Relaxed structures: I4/mcm Ta2Ni(101) on P63/mmc Mg(10-11)

3 cells of Ta2Ni(101) on 4 of Mg(10-11), with [010] along [1-210]; the film is strained by +1.9% and +0.4% in the plane and −0.7% along its normal. The learned potential PET-MAD placed the film on the substrate, for up to three pairs of terminations. DFT then relaxed up to 6 Å on each side of the interface, with the rest of the substrate held and the rest of the film rigid, and the same atoms of each slab alone.

The interface (40 Mg, 21 Ni and 42 Ta atoms), relaxed in r2SCAN+rVV10:
103
Lattice="6.2835 0 0 -3.1418 11.8023 0 0 0 38.4" pbc="T T F"
Mg 0.004 1.499 7.473
Mg 3.146 1.499 7.473
Mg -1.567 7.4 7.473
Mg 1.575 7.4 7.473
Mg 0.004 4.687 7.819
Mg 3.145 4.687 7.819
Mg -1.567 10.588 7.819
Mg 1.575 10.588 7.819
Mg 1.575 2.832 9.856
Mg 4.716 2.832 9.856
Mg 0.004 8.733 9.856
Mg 3.145 8.733 9.856
Mg 0.001 0.087 10.277
Mg 3.143 0.087 10.277
Mg -1.57 5.988 10.277
Mg 1.572 5.988 10.277
Mg 0 4.136 12.284
Mg 3.142 4.136 12.284
Mg -1.571 10.037 12.284
Mg 1.571 10.037 12.284
Mg 1.571 1.394 12.686
Mg 4.713 1.394 12.686
Mg 0 7.295 12.686
Mg 3.142 7.295 12.686
Mg 3.192 11.396 14.649
Mg 4.685 5.453 14.684
Mg 1.553 5.378 14.783
Mg 1.42 8.57 14.914
Mg 0.125 11.357 14.874
Mg -1.657 8.714 15.046
Mg 3.214 2.666 15.24
Mg 0.109 2.599 15.303
Mg 2.973 7.169 16.969
Mg -0.014 6.696 17.134
Mg 2.411 10.099 17.222
Mg 1.714 0.443 17.313
Mg 4.987 4.12 17.412
Mg 4.731 1.139 17.782
Mg 2.014 4.555 17.968
Mg -1.222 9.065 18.116
Ta 0.554 2.424 19.406
Ta 4.099 6.407 19.43
Ni -0.102 4.962 19.533
Ni 2.848 8.852 19.483
Ta 0.715 10.625 19.505
Ni 2.775 1.099 19.596
Ta 0.825 7.394 20.025
Ta -2.487 11.249 19.98
Ta 3.931 3.375 20.055
Ta -1.212 8.909 21.128
Ta 5.051 1.036 21.171
Ta 1.976 4.955 21.159
Ni -0.194 3.475 21.5
Ni 2.95 7.38 21.453
Ni -0.278 11.363 21.53
Ta -1.16 5.851 21.842
Ta 1.93 9.776 21.831
Ta 1.904 1.931 21.853
Ta 3.935 3.482 23.039
Ta 0.803 7.413 23.026
Ta -2.379 11.335 23.039
Ni -0.213 1.967 23.379
Ni 2.949 5.9 23.364
Ni -0.215 9.823 23.366
Ta 3.939 0.429 23.736
Ta 0.814 4.376 23.734
Ta 3.94 8.303 23.708
Ta 1.938 1.99 24.92
Ta -1.204 5.925 24.92
Ta 1.938 9.859 24.92
Ni 6.082 0.465 25.262
Ni 2.941 4.399 25.262
Ni -0.201 8.333 25.262
Ta 5.085 2.876 25.61
Ta 1.943 6.81 25.61
Ta -1.199 10.744 25.61
Ta 3.949 0.476 26.779
Ta 0.807 4.41 26.779
Ta 3.949 8.344 26.779
Ni 2.942 2.883 27.141
Ni -0.2 6.818 27.141
Ni 2.942 10.752 27.141
Ta 0.775 1.37 27.474
Ta 3.917 5.304 27.474
Ta 0.775 9.238 27.474
Ta 5.088 2.934 28.678
Ta 1.946 6.868 28.678
Ta -1.196 10.802 28.678
Ni 2.933 1.367 28.997
Ni -0.208 5.301 28.997
Ni 2.933 9.235 28.997
Ta 1.939 3.767 29.358
Ta -1.203 7.701 29.358
Ta 1.939 11.635 29.358
Ta 0.758 1.377 30.418
Ta 3.9 5.311 30.418
Ta 0.758 9.245 30.418
Ni -0.295 3.743 30.888
Ni 2.847 7.677 30.888
Ni -0.295 11.611 30.888
Ta 3.985 2.133 31.024
Ta 0.844 6.067 31.024
Ta -2.298 10.001 31.024

The strained slab of I4/mcm Ta2Ni(101) alone (21 Ni and 42 Ta atoms), relaxed in r2SCAN+rVV10:
63
Lattice="6.2835 0 0 -3.1418 11.8023 0 0 0 25.6" pbc="T T F"
Ta 0.824 2.694 7.001
Ta 3.969 6.63 7.001
Ta 0.827 10.564 7.002
Ni 2.834 1.046 7.127
Ni -0.307 4.98 7.128
Ni 2.835 8.914 7.127
Ta 3.897 3.398 7.605
Ta 0.756 7.332 7.606
Ta -2.386 11.266 7.606
Ta 5.091 1.009 8.694
Ta 1.949 4.942 8.694
Ta -1.193 8.877 8.694
Ni -0.224 3.433 9.029
Ni 2.918 7.366 9.028
Ni -0.224 11.301 9.028
Ta 1.926 1.898 9.376
Ta -1.216 5.832 9.376
Ta 1.926 9.766 9.376
Ta 3.921 3.449 10.567
Ta 0.78 7.383 10.567
Ta -2.362 11.318 10.567
Ni -0.212 1.942 10.92
Ni 2.93 5.876 10.92
Ni -0.212 9.81 10.92
Ta 3.943 0.403 11.262
Ta 0.802 4.337 11.262
Ta 3.943 8.271 11.262
Ta 1.93 1.958 12.457
Ta -1.212 5.892 12.457
Ta 1.93 9.826 12.457
Ni 6.075 0.432 12.799
Ni 2.933 4.366 12.799
Ni -0.209 8.301 12.799
Ta 5.077 2.844 13.147
Ta 1.935 6.778 13.147
Ta -1.206 10.712 13.147
Ta 3.941 0.444 14.316
Ta 0.799 4.378 14.316
Ta 3.941 8.312 14.316
Ni 2.934 2.851 14.678
Ni -0.208 6.785 14.678
Ni 2.934 10.719 14.678
Ta 0.767 1.338 15.011
Ta 3.909 5.272 15.011
Ta 0.767 9.206 15.011
Ta 5.08 2.901 16.215
Ta 1.938 6.836 16.215
Ta -1.204 10.77 16.215
Ni 2.926 1.335 16.534
Ni -0.216 5.269 16.534
Ni 2.926 9.203 16.534
Ta 1.931 3.735 16.895
Ta -1.211 7.669 16.895
Ta 1.931 11.603 16.895
Ta 0.751 1.344 17.955
Ta 3.892 5.278 17.955
Ta 0.751 9.212 17.955
Ni -0.303 3.711 18.425
Ni 2.839 7.645 18.425
Ni -0.303 11.579 18.425
Ta 3.978 2.1 18.561
Ta 0.836 6.034 18.561
Ta -2.306 9.968 18.561

The interface (40 Mg, 21 Ni and 42 Ta atoms), relaxed in r2SCAN+rVV10:
103
Lattice="6.2835 0 0 -3.1418 11.8023 0 0 0 38.4" pbc="T T F"
Mg 0.004 1.499 7.207
Mg 3.146 1.499 7.207
Mg -1.567 7.4 7.207
Mg 1.575 7.4 7.207
Mg 0.004 4.687 7.552
Mg 3.145 4.687 7.552
Mg -1.567 10.588 7.552
Mg 1.575 10.588 7.552
Mg 1.575 2.832 9.589
Mg 4.716 2.832 9.589
Mg 0.004 8.733 9.589
Mg 3.145 8.733 9.589
Mg 0.001 0.087 10.01
Mg 3.143 0.087 10.01
Mg -1.57 5.988 10.01
Mg 1.572 5.988 10.01
Mg 0 4.136 12.017
Mg 3.142 4.136 12.017
Mg -1.571 10.037 12.017
Mg 1.571 10.037 12.017
Mg 1.571 1.394 12.419
Mg 4.713 1.394 12.419
Mg 0 7.295 12.419
Mg 3.142 7.295 12.419
Mg -0.021 11.417 14.219
Mg 4.773 5.363 14.391
Mg 1.549 5.311 14.453
Mg 3.063 11.464 14.584
Mg 3.269 2.745 14.841
Mg 1.595 8.522 14.791
Mg -1.537 8.589 14.829
Mg -0.137 3.004 16.268
Mg 3.195 6.651 16.632
Mg 1.923 0.93 16.765
Mg 0.161 10.177 16.755
Mg 0.025 6.011 17.157
Mg 3.178 9.897 17.289
Mg 4.949 0.639 18.276
Mg 2.201 4.218 18.263
Mg -1.083 8.309 18.542
Ni 0.914 2.023 18.772
Ni 4.222 5.92 18.824
Ni 1.137 9.847 18.945
Ta 5.183 3.597 19.304
Ta 2.045 7.491 19.31
Ta -1.055 11.369 19.381
Ta 3.06 2.067 20.383
Ta -0.02 6.003 20.419
Ta 3.151 9.912 20.459
Ni 0.983 3.601 20.654
Ni 4.135 7.503 20.72
Ni 1.033 11.47 20.717
Ta -0.041 1.158 20.989
Ta 3.092 5.077 20.986
Ta -0.018 9.024 21.095
Ta 5.109 3.56 22.228
Ta 1.989 7.483 22.255
Ta -1.157 11.446 22.256
Ni 4.116 1.163 22.579
Ni 0.974 5.073 22.584
Ni -2.163 9.011 22.615
Ta 1.977 2.687 22.941
Ta -1.161 6.612 22.973
Ta 1.974 10.562 22.975
Ta -0.033 1.141 24.105
Ta 3.106 5.062 24.106
Ta -0.031 9 24.125
Ni 4.119 2.654 24.478
Ni 0.977 6.588 24.478
Ni -2.164 10.522 24.478
Ta 3.122 0.243 24.826
Ta -0.02 4.177 24.826
Ta 3.122 8.111 24.826
Ta 1.975 2.629 26.021
Ta -1.167 6.563 26.021
Ta 1.975 10.498 26.021
Ni 0.977 0.231 26.356
Ni 4.119 4.165 26.356
Ni 0.977 8.1 26.356
Ta 5.111 1.747 26.694
Ta 1.97 5.681 26.694
Ta -1.172 9.615 26.694
Ta 3.123 0.201 27.877
Ta -0.019 4.135 27.877
Ta 3.123 8.069 27.877
Ni 0.967 1.733 28.256
Ni 4.109 5.667 28.256
Ni 0.967 9.601 28.256
Ta 3.14 3.259 28.548
Ta -0.001 7.193 28.548
Ta 3.14 11.127 28.548
Ta 5.161 1.762 29.854
Ta 2.019 5.697 29.854
Ta -1.123 9.631 29.854
Ni 0.982 3.263 30.133
Ni 4.123 7.197 30.133
Ni 0.982 11.131 30.133
Ta 2.066 0.806 30.36
Ta -1.076 4.74 30.36
Ta 2.066 8.675 30.36
Ta 3.094 3.279 31.299
Ta -0.048 7.213 31.299
Ta 3.094 11.147 31.299

The strained slab of I4/mcm Ta2Ni(101) alone (21 Ni and 42 Ta atoms), relaxed in r2SCAN+rVV10:
63
Lattice="6.2835 0 0 -3.1418 11.8023 0 0 0 25.6" pbc="T T F"
Ni 1.074 1.991 6.583
Ni 4.216 5.926 6.583
Ni 1.075 9.86 6.583
Ta 5.162 3.571 7.122
Ta 2.02 7.505 7.122
Ta -1.121 11.438 7.122
Ta 3.074 2.088 8.123
Ta -0.068 6.022 8.123
Ta 3.074 9.956 8.123
Ni 1.023 3.644 8.346
Ni 4.165 7.578 8.346
Ni 1.023 11.513 8.346
Ta -0.033 1.171 8.641
Ta 3.109 5.105 8.641
Ta -0.033 9.039 8.641
Ta 5.139 3.583 9.925
Ta 1.997 7.517 9.925
Ta -1.144 11.451 9.925
Ni 4.128 1.177 10.257
Ni 0.987 5.111 10.257
Ni -2.155 9.045 10.257
Ta 1.986 2.737 10.643
Ta -1.156 6.672 10.643
Ta 1.986 10.606 10.643
Ta -0.015 1.174 11.777
Ta 3.127 5.108 11.777
Ta -0.015 9.043 11.777
Ni 4.132 2.682 12.149
Ni 0.99 6.616 12.149
Ni -2.152 10.55 12.149
Ta 3.134 0.271 12.497
Ta -0.008 4.205 12.497
Ta 3.134 8.139 12.497
Ta 1.987 2.658 13.692
Ta -1.155 6.592 13.692
Ta 1.987 10.526 13.692
Ni 0.99 0.26 14.027
Ni 4.131 4.194 14.027
Ni 0.99 8.128 14.027
Ta 5.124 1.775 14.365
Ta 1.982 5.709 14.365
Ta -1.16 9.643 14.365
Ta 3.135 0.229 15.547
Ta -0.006 4.163 15.547
Ta 3.135 8.097 15.547
Ni 0.98 1.761 15.926
Ni 4.122 5.695 15.926
Ni 0.98 9.629 15.926
Ta 3.153 3.287 16.219
Ta 0.011 7.221 16.219
Ta 3.153 11.155 16.219
Ta 5.173 1.791 17.525
Ta 2.031 5.725 17.525
Ta -1.11 9.659 17.525
Ni 0.994 3.291 17.804
Ni 4.136 7.225 17.804
Ni 0.994 11.159 17.804
Ta 2.078 0.835 18.031
Ta -1.063 4.769 18.031
Ta 2.078 8.703 18.031
Ta 3.106 3.307 18.969
Ta -0.036 7.241 18.969
Ta 3.106 11.175 18.969

The interface (40 Mg, 21 Ni and 42 Ta atoms), relaxed in r2SCAN+rVV10:
103
Lattice="6.2835 0 0 -3.1418 11.8023 0 0 0 38.4" pbc="T T F"
Mg 0.004 1.499 7.229
Mg 3.146 1.499 7.229
Mg -1.567 7.4 7.229
Mg 1.575 7.4 7.229
Mg 0.004 4.687 7.574
Mg 3.145 4.687 7.574
Mg -1.567 10.588 7.574
Mg 1.575 10.588 7.574
Mg 1.575 2.832 9.611
Mg 4.716 2.832 9.611
Mg 0.004 8.733 9.611
Mg 3.145 8.733 9.611
Mg 0.001 0.087 10.032
Mg 3.143 0.087 10.032
Mg -1.57 5.988 10.032
Mg 1.572 5.988 10.032
Mg 0 4.136 12.039
Mg 3.142 4.136 12.039
Mg -1.571 10.037 12.039
Mg 1.571 10.037 12.039
Mg 1.571 1.394 12.441
Mg 4.713 1.394 12.441
Mg 0 7.295 12.441
Mg 3.142 7.295 12.441
Mg 0.009 11.24 14.346
Mg 3.259 11.205 14.378
Mg 4.742 5.644 14.453
Mg -0.162 2.983 14.628
Mg 2.839 2.548 14.701
Mg 1.658 5.435 14.864
Mg 1.596 8.586 15.041
Mg -1.451 8.604 15.407
Mg 4.881 1.022 16.16
Mg 3.96 4.066 16.813
Mg -0.117 6.122 17.421
Mg 3.09 7.04 17.415
Mg 0.147 10.732 17.379
Mg 3.041 10.028 17.515
Mg 0.204 3.154 17.595
Mg 2.518 1.637 17.851
Ta -0.905 8.565 18.794
Ta 5.461 0.727 18.92
Ta 2.207 4.687 18.912
Ta 4.368 3.195 19.812
Ta -1.787 11.067 19.838
Ta 1.237 7.174 19.854
Ni 3.315 8.644 20.04
Ni 3.351 0.758 20.131
Ni 0.122 4.71 20.064
Ta 4.35 6.213 20.25
Ta 1.229 10.134 20.271
Ta 1.219 2.29 20.392
Ta -0.78 8.598 21.618
Ta 5.518 0.735 21.673
Ta 2.371 4.686 21.656
Ni 3.352 10.128 21.942
Ni 3.354 2.272 21.97
Ni 0.191 6.196 21.954
Ta -0.771 3.804 22.349
Ta 2.368 7.738 22.346
Ta -0.766 11.659 22.384
Ta 1.231 2.249 23.503
Ta 4.368 6.185 23.491
Ta 1.238 10.112 23.5
Ni 0.213 7.707 23.844
Ni 3.361 3.771 23.857
Ni -2.922 11.63 23.859
Ta 4.353 1.357 24.198
Ta 1.211 5.291 24.198
Ta -1.931 9.225 24.198
Ta -0.785 3.739 25.395
Ta 2.357 7.673 25.395
Ta -0.785 11.607 25.395
Ni 0.218 1.33 25.737
Ni 3.36 5.264 25.737
Ni 0.218 9.198 25.737
Ta 2.362 2.853 26.085
Ta -0.78 6.787 26.085
Ta 2.362 10.721 26.085
Ta 4.351 1.31 27.252
Ta 1.21 5.244 27.252
Ta -1.932 9.178 27.252
Ni 0.222 2.852 27.619
Ni 3.364 6.786 27.619
Ni 0.222 10.72 27.619
Ta 1.214 0.444 27.936
Ta 4.355 4.378 27.936
Ta 1.214 8.312 27.936
Ta 2.318 2.89 29.237
Ta -0.824 6.824 29.237
Ta 2.318 10.758 29.237
Ni 3.368 0.419 29.517
Ni 0.226 4.353 29.517
Ni 3.368 8.287 29.517
Ta 5.471 1.939 29.747
Ta 2.329 5.873 29.747
Ta -0.813 9.807 29.747
Ta 1.273 0.472 30.757
Ta 4.415 4.406 30.757
Ta 1.273 8.341 30.757
Ni 3.458 2.107 31.26
Ni 0.316 6.042 31.26
Ni 3.458 9.976 31.26

The strained slab of I4/mcm Ta2Ni(101) alone (21 Ni and 42 Ta atoms), relaxed in r2SCAN+rVV10:
63
Lattice="6.2835 0 0 -3.1418 11.8023 0 0 0 25.6" pbc="T T F"
Ta 5.461 0.805 6.618
Ta 2.319 4.739 6.618
Ta -0.823 8.674 6.618
Ta 4.418 3.247 7.561
Ta 1.276 7.181 7.561
Ta -1.865 11.115 7.561
Ni 3.339 0.8 7.76
Ni 0.197 4.734 7.76
Ni 3.339 8.668 7.76
Ta 1.229 2.305 8.028
Ta 4.37 6.239 8.028
Ta 1.229 10.173 8.028
Ta 5.507 0.763 9.345
Ta 2.365 4.697 9.345
Ta -0.777 8.632 9.345
Ni 3.347 2.288 9.66
Ni 0.205 6.223 9.66
Ni 3.346 10.157 9.66
Ta -0.785 3.84 10.056
Ta 2.356 7.775 10.056
Ta -0.785 11.709 10.057
Ta 1.226 2.281 11.201
Ta 4.368 6.215 11.201
Ta 1.226 10.149 11.202
Ni 3.353 3.787 11.561
Ni 0.211 7.721 11.561
Ni -2.931 11.655 11.561
Ta 4.35 1.377 11.909
Ta 1.208 5.311 11.909
Ta -1.934 9.245 11.909
Ta -0.788 3.759 13.105
Ta 2.354 7.693 13.105
Ta -0.788 11.628 13.105
Ni 0.215 1.351 13.447
Ni 3.356 5.285 13.447
Ni 0.215 9.219 13.447
Ta 2.359 2.874 13.796
Ta -0.783 6.808 13.796
Ta 2.359 10.742 13.796
Ta 4.348 1.331 14.962
Ta 1.206 5.265 14.962
Ta -1.935 9.199 14.962
Ni 0.218 2.872 15.33
Ni 3.36 6.807 15.33
Ni 0.218 10.741 15.33
Ta 1.21 0.464 15.646
Ta 4.352 4.398 15.646
Ta 1.21 8.333 15.646
Ta 2.314 2.91 16.948
Ta -0.827 6.845 16.948
Ta 2.314 10.779 16.948
Ni 3.364 0.439 17.227
Ni 0.223 4.373 17.227
Ni 3.364 8.307 17.227
Ta 5.467 1.959 17.458
Ta 2.325 5.893 17.458
Ta -0.816 9.827 17.458
Ta 1.27 0.493 18.468
Ta 4.411 4.427 18.468
Ta 1.27 8.361 18.468
Ni 3.454 2.128 18.97
Ni 0.312 6.062 18.97
Ni 3.454 9.996 18.97
